Relaxed structures: Fm-3m PbSe(100) on F-43m ZnTe(100)

2 cells of PbSe(100) on 2 of ZnTe(100), with [010] along [001]; the film is strained by −1.0% and −1.0% in the plane and +0.5% along its normal. The learned potential PET-MAD placed the film on the substrate, for up to three pairs of terminations. DFT then relaxed up to 6 Å on each side of the interface, with the rest of the substrate held and the rest of the film rigid, and the same atoms of each slab alone.

The interface (16 Pb, 16 Se, 12 Te and 12 Zn atoms), relaxed in r2SCAN+rVV10:
56
Lattice="4.303 4.303 0 -4.303 4.303 0 0 0 53.76" pbc="T T F"
Zn -0.003 0.005 6.82
Te 0.002 2.439 6.868
Te 0.004 6.177 6.864
Zn -2.15 2.154 8.459
Zn -2.147 6.455 8.457
Te -2.165 4.304 9.995
Te 2.165 4.303 9.994
Zn 0 0 11.519
Zn 0 4.303 11.519
Te 0 2.151 13.04
Te 0 6.455 13.04
Zn -2.151 2.151 14.562
Zn 2.151 2.151 14.562
Te -2.151 4.303 16.083
Te 2.151 4.303 16.083
Zn 0 0 17.604
Zn 0 4.303 17.604
Te -0.002 2.157 19.134
Te -0.001 6.446 19.1
Zn -2.12 6.421 20.643
Zn 2.116 6.421 20.645
Te -2.346 4.291 22.175
Te 2.342 4.29 22.175
Zn -0.002 3.8 23.02
Se -0.002 2.684 25.244
Pb -2.28 4.696 25.444
Pb 2.271 4.697 25.445
Se -0.004 6.781 25.431
Pb -0.006 6.805 28.386
Se -2.181 4.688 28.479
Se 2.171 4.686 28.48
Pb -0.005 2.591 28.562
Se -0.005 2.542 31.567
Pb -2.156 4.694 31.567
Pb 2.147 4.694 31.567
Se -0.005 6.845 31.567
Pb -0.005 2.542 34.655
Se -2.156 4.694 34.655
Se 2.147 4.694 34.655
Pb -0.005 6.845 34.655
Se -0.005 2.542 37.743
Pb -2.156 4.694 37.743
Pb 2.147 4.694 37.743
Se -0.005 6.845 37.743
Pb -0.005 2.542 40.831
Se -2.156 4.694 40.831
Se 2.147 4.694 40.831
Pb -0.005 6.845 40.831
Se -0.01 2.541 44.025
Pb -2.161 4.694 44.045
Pb 2.142 4.694 44.045
Se -0.01 6.844 44.025
Pb -0.004 2.539 46.921
Se -2.153 4.688 46.945
Se 2.15 4.688 46.945
Pb -0.004 6.843 46.921

The strained slab of Fm-3m PbSe(100) alone (16 Pb and 16 Se atoms), relaxed in r2SCAN+rVV10:
32
Lattice="4.303 4.303 0 -4.303 4.303 0 0 0 34.56" pbc="T T F"
Se -0.006 2.549 6.529
Se -0.006 6.851 6.529
Pb -2.16 4.7 6.582
Pb 2.143 4.7 6.582
Pb -0.007 2.549 9.467
Se -2.159 4.7 9.491
Se 2.144 4.7 9.491
Pb -0.008 6.852 9.467
Se -0.006 2.549 12.651
Pb -2.157 4.701 12.651
Pb 2.146 4.701 12.651
Se -0.006 6.852 12.651
Pb -0.006 2.549 15.739
Se -2.157 4.701 15.739
Se 2.146 4.701 15.739
Pb -0.006 6.852 15.739
Se -0.006 2.549 18.827
Pb -2.157 4.701 18.827
Pb 2.146 4.701 18.827
Se -0.006 6.852 18.827
Pb -0.006 2.549 21.914
Se -2.157 4.701 21.914
Se 2.146 4.701 21.914
Pb -0.006 6.852 21.914
Se -0.011 2.547 25.108
Pb -2.162 4.701 25.128
Pb 2.141 4.701 25.128
Se -0.011 6.85 25.108
Pb -0.005 2.546 28.004
Se -2.154 4.695 28.029
Se 2.149 4.695 28.029
Pb -0.005 6.849 28.004

The interface (16 Pb, 16 Se, 12 Te and 12 Zn atoms), relaxed in r2SCAN+rVV10:
56
Lattice="4.303 4.303 0 -4.303 4.303 0 0 0 57.6" pbc="T T F"
Te 0.006 6.438 7.139
Zn -1.569 6.461 9.066
Zn 1.576 6.464 9.071
Te -2.152 4.312 10.462
Te 2.153 4.307 10.46
Zn 0 0.021 12
Zn 0.001 4.281 11.998
Te 0 2.151 13.512
Te 0 6.455 13.512
Zn -2.151 2.151 15.033
Zn 2.151 2.151 15.033
Te -2.151 4.303 16.554
Te 2.151 4.303 16.554
Zn 0 0 18.076
Zn 0 4.303 18.076
Te 0 2.151 19.597
Te 0 6.455 19.597
Zn -2.131 6.452 21.113
Zn 2.132 6.453 21.11
Te -2.154 4.298 22.649
Te 2.148 4.304 22.649
Zn -0.006 0.564 24.055
Zn -0.006 3.731 24.055
Te 0.052 2.147 25.987
Pb -2.02 2.153 28.978
Se -4.169 4.283 28.963
Se 0.132 4.332 28.961
Pb -2.026 6.459 28.981
Se -2.004 2.157 31.922
Pb -4.168 4.303 31.909
Pb 0.134 4.313 31.907
Se -2.028 6.46 31.915
Pb -2.014 2.158 35.067
Se -4.165 4.31 35.067
Se 0.138 4.31 35.067
Pb -2.014 6.461 35.067
Se -2.014 2.158 38.155
Pb -4.165 4.31 38.155
Pb 0.138 4.31 38.155
Se -2.014 6.461 38.155
Pb -2.014 2.158 41.243
Se -4.165 4.31 41.243
Se 0.138 4.31 41.243
Pb -2.014 6.461 41.243
Se -2.014 2.158 44.331
Pb -4.165 4.31 44.331
Pb 0.138 4.31 44.331
Se -2.014 6.461 44.331
Pb -2.019 2.159 47.545
Se -4.17 4.308 47.525
Se 0.133 4.308 47.525
Pb -2.019 6.462 47.545
Se -2.011 2.153 50.445
Pb -4.165 4.307 50.421
Pb 0.138 4.307 50.421
Se -2.011 6.456 50.445
